Relaxed crystal structures

Mn2BeSi3 (Amm2), relaxed in r2SCAN:
{"group": "Amm2", "cell": {"a": 4.127, "b": 4.138, "c": 7.392}, "sites": [["Mn", "2a", 0, 0, -0.0029], ["Mn", "2b", 0.5, 0, 0.5], ["Be", "2a", 0, 0, 0.336], ["Si", "2a", 0, 0, 0.6562], ["Si", "2b", 0.5, 0, 0.8407], ["Si", "2b", 0.5, 0, 0.1672]]}

Mn5Be3Si7 (Fmm2), relaxed in r2SCAN:
{"group": "Fmm2", "cell": {"a": 20.522, "b": 4.117, "c": 7.409}, "sites": [["Mn", "4a", 0, 0, -0.003], ["Mn", "8d", 0.1007, 0, 0.5007], ["Mn", "8d", 0.1991, 0, -0.0034], ["Be", "4a", 0, 0, 0.3358], ["Si", "8d", 0.1006, 0, 0.8399], ["Be", "8d", 0.2014, 0, 0.3393], ["Si", "4a", 0, 0, 0.6566], ["Si", "8d", 0.101, 0, 0.1672], ["Si", "8d", 0.2042, 0, 0.6626]]}

Mn2BeSi3 (P4/mmm), relaxed in r2SCAN:
{"group": "P4/mmm", "cell": {"a": 2.937, "c": 14.74}, "sites": [["Mn", "1a", 0, 0, 0], ["Si", "2h", 0.5, 0.5, 0.0856], ["Be", "2g", 0, 0, 0.1654], ["Mn", "2h", 0.5, 0.5, 0.2529], ["Si", "2g", 0, 0, 0.3196], ["Si", "2h", 0.5, 0.5, 0.4151], ["Mn", "1b", 0, 0, 0.5]]}
